Relaxed crystal structures

NaCrSi2O6 (C2/c), relaxed in PBE:
{"group": "C2/c", "cell": {"a": 9.717, "b": 8.792, "c": 5.33, "beta": 107.73}, "sites": [["Na", "4e", 0, 0.2015, 0.25], ["Cr", "4e", 0, 0.5927, 0.25], ["Si", "8f", 0.2079, 0.0916, 0.768], ["O", "8f", 0.1137, 0.4202, 0.1364], ["O", "8f", 0.1388, 0.2586, 0.6985], ["O", "8f", 0.1475, 0.0077, 0.9907]]}

NaFeO2 (Pna21), relaxed in PBE:
{"group": "Pna2_1", "cell": {"a": 5.728, "b": 7.073, "c": 5.459}, "sites": [["Na", "4a", 0.4184, 0.1225, 0.489], ["Fe", "4a", 0.068, 0.1274, 0.0006], ["O", "4a", 0.042, 0.0855, 0.3362], ["O", "4a", 0.3825, 0.1633, 0.9205]]}

NaOsO3 (Pnma), relaxed in PBE:
{"group": "Pnma", "cell": {"a": 5.42, "b": 7.629, "c": 5.372}, "sites": [["Na", "4c", 0.0326, 0.25, 0.9919], ["Os", "4b", 0, 0, 0.5], ["O", "4c", 0.4906, 0.25, 0.079], ["O", "8d", 0.2881, 0.0397, 0.7108]]}

NaFeO2 (P41212), relaxed in PBE:
{"group": "P4_12_12", "cell": {"a": 5.645, "c": 7.114}, "sites": [["Na", "4a", 0.6937, 0.6937, 0], ["Fe", "4a", 0.3132, 0.3132, 0], ["O", "8b", 0.2239, 0.1382, 0.2104]]}

KNaFe2O4 (C2221), relaxed in PBE:
{"group": "C222_1", "cell": {"a": 7.809, "b": 8.422, "c": 7.471}, "sites": [["Na", "4a", 0.6945, 0, 0], ["K", "4b", 0, 0.2057, 0.25], ["Fe", "4a", 0.3076, 0, 0], ["Fe", "4b", 0, 0.8008, 0.25], ["O", "8c", 0.1867, 0.935, 0.2047], ["O", "8c", 0.5475, 0.1665, 0.4396]]}

NaMnO2 (Pmmn), relaxed in PBE:
{"group": "Pmmn", "origin": 2, "cell": {"a": 2.859, "b": 4.917, "c": 6.348}, "sites": [["Na", "2a", 0.25, 0.25, 0.124], ["Mn", "2a", 0.25, 0.25, 0.6227], ["O", "2b", 0.25, 0.75, 0.1753], ["O", "2b", 0.25, 0.75, 0.5824]]}

RbNaFe2O4 (P21), relaxed in PBE:
{"group": "P2_1", "cell": {"a": 7.493, "b": 5.736, "c": 5.766, "beta": 91.1}, "sites": [["Na", "2a", 0.1016, 0.5, 0.4176], ["Rb", "2a", 0.3511, 0.5205, 0.9276], ["Fe", "2a", 0.1283, 0.0064, 0.0659], ["Fe", "2a", 0.3741, 0.0218, 0.5515], ["O", "2a", 0.0276, 0.2994, 0.078], ["O", "2a", 0.4219, 0.3325, 0.4711], ["O", "2a", 0.1788, 0.9061, 0.3711], ["O", "2a", 0.315, 1.0232, 0.8621]]}

RbNaFe2O4 (Pc), relaxed in PBE:
{"group": "Pc", "cell": {"a": 5.563, "b": 7.854, "c": 6.085, "beta": 89}, "sites": [["Na", "2a", 0.49, 0.9549, 0.418], ["Rb", "2a", -0.01, 0.6532, 0.6543], ["Fe", "2a", -0.0176, 0.877, 0.1408], ["Fe", "2a", 0.4815, 0.6222, 1.1267], ["O", "2a", 0.3138, 0.8341, 0.1214], ["O", "2a", 0.8036, 0.681, 1.1198], ["O", "2a", 0.9028, 0.9787, 0.4096], ["O", "2a", 0.4059, 0.5146, 0.3903]]}

RbNaFe2O4 (P21), relaxed in PBE:
{"group": "P2_1", "cell": {"a": 5.546, "b": 5.736, "c": 8.092, "beta": 89.14}, "sites": [["Na", "2a", 0.4477, 0.69, 0.9927], ["Rb", "2a", -0.0067, 0.2657, 0.35], ["Fe", "2a", 0.0388, 0.2751, 0.8825], ["Fe", "2a", 0.4716, 0.8129, 0.3723], ["O", "2a", 1.1255, -0.0096, -0.0198], ["O", "2a", 0.4117, 1.0649, 0.5079], ["O", "2a", 0.1834, 0.7176, 0.2791], ["O", "2a", 0.3301, 0.4048, 0.8093]]}

KNaFe2O4 (Pc), relaxed in PBE:
{"group": "Pc", "cell": {"a": 5.55, "b": 7.527, "c": 5.964, "beta": 87.88}, "sites": [["Na", "2a", 0.49, 0.9032, 0.418], ["K", "2a", 1.0066, 0.6423, 0.6386], ["Fe", "2a", 0.992, 0.879, 0.1118], ["Fe", "2a", 0.4924, 0.6213, 0.0865], ["O", "2a", 0.3228, 0.8376, 0.0627], ["O", "2a", 0.8162, 0.676, 0.0588], ["O", "2a", 0.9115, 0.946, 0.4063], ["O", "2a", 0.4149, 0.5547, 0.3833]]}

CsNaFe2O4 (P21), relaxed in PBE:
{"group": "P2_1", "cell": {"a": 8.046, "b": 5.909, "c": 5.735, "beta": 90.05}, "sites": [["Na", "2a", 0.0215, 0.51, 0.375], ["Cs", "2a", 0.3536, 0.4461, 0.941], ["Fe", "2a", 0.1234, -0.0595, 0.0677], ["Fe", "2a", 0.3719, -0.0727, 0.5475], ["O", "2a", 0.0196, 0.2225, 0.059], ["O", "2a", 0.4705, 0.1998, 0.4678], ["O", "2a", 0.1774, 0.8531, 0.3713], ["O", "2a", 0.2929, -0.0455, 0.8509]]}

RbNaFe2O4 (Pc), relaxed in PBE:
{"group": "Pn", "cell": {"a": 5.693, "b": 5.818, "c": 7.626, "beta": 90.15}, "sites": [["Na", "2a", 0.49, 0.1584, 0.125], ["Rb", "2a", 0.9862, 0.3128, 0.8799], ["Fe", "2a", -0.0091, 0.8094, 0.1262], ["Fe", "2a", 0.4939, 0.7067, 0.8745], ["O", "2a", 0.3049, 0.8047, 0.0592], ["O", "2a", 0.8112, 0.7583, 0.9237], ["O", "2a", 0.8957, 0.1022, 0.1937], ["O", "2a", 0.4626, 0.3942, 0.8179]]}

RbNaFe2O4 (C2), relaxed in PBE:
{"group": "C2", "cell": {"a": 10.003, "b": 5.446, "c": 9.993, "beta": 114.49}, "sites": [["Na", "4c", 0.6852, 0.02, 0.0484], ["Rb", "4c", 0.1909, 0.0245, 0.5732], ["Fe", "4c", 0.952, 0.0193, 0.8278], ["Fe", "4c", 0.4249, 0.0247, 0.3006], ["O", "2a", 0, 0.8396, 0], ["O", "2b", 0, 0.4316, 0.5], ["O", "4c", 0.7656, 0.1524, 0.7752], ["O", "4c", 0.0845, 0.2678, 0.8302], ["O", "4c", 0.9546, 0.7823, 0.6971]]}

KNaFe2O4 (P21), relaxed in PBE:
{"group": "P2_1", "cell": {"a": 7.379, "b": 5.644, "c": 5.762, "beta": 90.86}, "sites": [["Na", "2a", 0.1077, 0.497, 0.4185], ["K", "2a", 0.3543, 0.508, 0.925], ["Fe", "2a", 0.13, 0.0052, 0.0695], ["Fe", "2a", 0.3748, 0.0191, 0.5573], ["O", "2a", 0.0418, 0.3109, 0.0686], ["O", "2a", 0.4153, 0.3393, 0.4896], ["O", "2a", 0.1747, 0.9098, 0.3777], ["O", "2a", 0.3257, 0.9991, 0.872]]}
